Relaxed structures from a DFT study of an interstitial O2 molecule in amorphous Ga-Zn oxide (Ga:Zn = 1:2)

They can include metastable forms and reference structures, such as a clean host or a free molecule. Learned potentials proposed many of the starting structures, and made any amorphous part.

A periodic cell (Ga24O84Zn48), relaxed in r2SCAN:
156
Lattice="12.5606 0 0 0 12.5606 0 0 0 12.5606" pbc="T T T"
Zn 10.815 9.165 -0.001
O 4.248 6.069 0.235
Zn 7.781 7.455 0.227
O 1.231 5.944 0.294
Zn 3.828 9.915 0.418
O 1.993 10.686 0.543
O 12.245 3.761 0.599
Zn 5.071 12.452 0.693
O 0.159 0.371 1.035
O 9.439 8.137 0.998
Ga 8.012 11.688 1.016
O 3.447 0.909 1.118
Ga 7.537 4.59 1.082
O 9.374 4.825 1.17
Zn 0.848 9.284 1.316
Ga 11.251 11.829 1.314
Zn 2.732 6.459 1.425
O 6.729 0.343 1.516
Zn 12.365 2.169 1.677
Ga 3.202 2.632 1.677
O 6.932 6.267 1.7
O 3.58 8.19 1.698
O 11.486 10.016 1.654
O 7.441 10.086 1.749
Zn 1.986 12.261 1.716
Zn 5.375 7.464 1.781
O 9.558 12.304 1.821
Zn 0.157 5.168 1.871
Zn 9.943 6.513 1.987
O 4.447 10.751 2.141
O 7.324 3.365 2.485
O 1.578 2.837 2.558
Zn 8.896 9.128 2.657
O 10.918 2.402 2.929
Zn 9.059 2.529 2.885
Ga 6.029 10.175 2.9
O 4.106 3.683 2.975
O 1.836 5.687 3.013
O 11.628 6.27 3.017
O 1.117 8.88 3.146
Zn 3.034 9.385 3.133
Zn 6.694 0.651 3.419
Zn 11.912 9.842 3.54
O 5.997 8.407 3.585
Ga 5.892 3.623 3.695
Zn 7.24 6.713 3.665
O 9.039 7.335 3.684
O 11.77 11.827 3.659
O 2.266 12.213 3.653
Ga 2.362 4.079 3.758
Zn 9.779 12.039 3.858
Zn 0.714 7.173 3.975
O 8.597 1.048 4.159
O 8.931 10.301 4.242
O 6.122 11.477 4.229
O 5.838 2.01 4.547
Zn 11.834 2.578 4.549
O 6.361 5.206 4.537
Zn 4.011 11.739 4.533
Zn 10.601 5.888 4.635
Ga 0.733 12.254 4.648
O 3.56 9.823 4.902
O 11.449 8.998 5.136
O 1.795 3.693 5.411
O 11.322 4.207 5.403
Zn 9.529 8.571 5.364
Zn 5.05 8.687 5.424
O 0.286 1.28 5.526
Zn 7.439 10.807 5.594
O 0.91 6.819 5.827
O 4.365 6.925 5.754
Zn 7.955 1.371 5.869
O 1.012 10.965 6.029
Zn 0.52 4.955 6.084
Ga 5.797 5.924 6.178
O 10.021 6.788 6.197
Zn 5.027 1.733 6.345
O 4.327 12.463 6.304
Zn 2.418 9.773 6.462
Ga 12.005 10.095 6.474
Zn 1.876 2.05 6.604
Zn 2.672 6.85 6.669
O 11.009 11.65 6.737
O 7.138 7.061 6.839
O 5.859 9.956 6.756
O 8.707 9.579 6.89
O 8.124 12.271 6.931
O 8.688 4.356 7.026
O 6.83 2.046 7.193
Zn 10.606 3.931 7.242
Zn 11.792 0.796 7.287
O 5.503 4.508 7.305
O 3.574 2.465 7.355
Ga 8.69 6.183 7.474
Zn 11.504 7.107 7.515
Ga 9.428 11.152 7.541
Ga 4.988 11.386 7.613
O 2.829 8.503 7.712
Zn 7.147 8.906 7.842
Ga 7.141 3.77 7.939
O 12.196 5.204 7.864
O 11.933 8.988 7.945
O 10.632 2.185 8.043
O 2.616 5.297 7.967
O 0.99 1.029 8.107
Ga 3.93 4.023 8.243
Zn 7.482 0.857 8.713
O 9.906 6.784 8.73
Ga 1.079 5.274 9.023
O 7.442 5.417 9.036
O 3.634 11.399 9.006
O 6.142 12.022 8.972
Zn 1.838 12.116 9.09
O 10.067 10.967 9.261
Zn 2.959 7.835 9.451
Ga 11.524 9.807 9.546
O 7.356 2.892 9.583
Zn 0.711 2.088 9.724
Zn 6.488 6.918 9.696
O 6.881 8.771 9.698
Ga 10.173 2.137 9.869
O 1.227 6.872 9.94
O 4.396 3.647 9.982
O 0.489 10.807 9.99
O 8.924 0.776 10.06
O 4.584 6.693 10.064
O 1.188 3.871 10.167
Ga 4.854 12.011 10.301
Ga 9.932 7.006 10.511
Ga 8.027 4.513 10.599
O 11.681 1.576 10.71
O 9.717 3.749 10.691
O 10.547 8.751 10.703
O 1.769 0.645 10.791
Zn 5.895 2.607 10.77
Ga 9.505 11.785 10.832
O 4.948 1.034 11.268
O 8.351 6.386 11.269
O 3.191 8.784 11.26
Zn 6.691 9.838 11.279
Zn 1.569 9.904 11.291
Zn 0.018 0.024 11.48
Zn 4.21 4.759 11.454
O 11.262 6.139 11.481
Zn 3.124 1.605 11.637
Ga 0.356 6.925 11.562
Ga 4.506 7.544 11.69
O 5.099 10.986 11.822
O 8.097 11.123 11.813
O 6.821 4.07 12.009
O 10.951 11.491 11.97
Zn 1.257 4.088 12.056
O 0.268 8.633 12.183
Zn 10.646 4.404 12.26
O 3.044 3.368 12.534
O 6.015 8.311 12.471
